Hexagonal LuPbAsI2 from first principles

This crystal was built from YPbPI2 (P-6m2; itself a randomly generated crystal) by replacing P by As, then replacing Y by Lu.

Method
Structure relaxed by rVV10 in a DFT program. Also run on that structure: the hybrid HSE06. Relaxed separately: r2SCAN+rVV10.

Computing times, on virtual CPUs of a shared Intel Xeon (Granite Rapids) server
Method | k-points | One run
rVV10 | 9×9×3 | 1.8 min on 1 CPU
r2SCAN+rVV10 | 9×9×3 | 75 s on 1 CPU
HSE06 | 5×5×2 | 4.5 min on 1 CPU
One run is the wall time to compute the 5-atom cell from scratch, at fixed geometry with those k-points, plus any analysis of its bands, orbitals and charges, which differs between methods.

A machine-learned potential finds that this structure, once disturbed, distorts and gains at least 208 meV per atom. The HSE06 k-mesh misses a band edge, which was reached by a step of 0.14 eV along the rVV10 bands. Spin-orbit coupling is left out of the properties listed below, though the crystal holds I and Pb. The formation energy's elemental references include the I2 molecule. The geometry comes from the rVV10 functional, which tends to make lattice constants too large, by up to about 3%.

Properties
Property | rVV10 | HSE06 | r2SCAN+rVV10
Band gap (eV) | 0.80 | 1.33 | 1.13
Formation energy (eV/atom) | −0.596 | n/a | −0.680
Volume per atom (Å³) | 43.64 | n/a | 43.59
Harmonic-mean electron mass (m_e) | n/a | n/a | 1.173

Stability
At 0 K, rVV10 finds it unstable, with imaginary vibration at the zone centre (down to 65i cm⁻¹).

Structure
The crystal is hexagonal (P-6m2). Its primitive cell in JSON:
{"lattice_angstrom": [[4.5772, 0.0, 0.0], [-2.2886, 3.964, 0.0], [0.0, 0.0, 12.0269]], "species": ["As", "Lu", "I", "I", "Pb"], "fractional": [[0.6667, 0.3333, 0.0], [0.0, 0.0, 0.0], [0.6667, 0.3333, 0.6712], [0.6667, 0.3333, 0.3288], [0.3333, 0.6667, 0.5]]}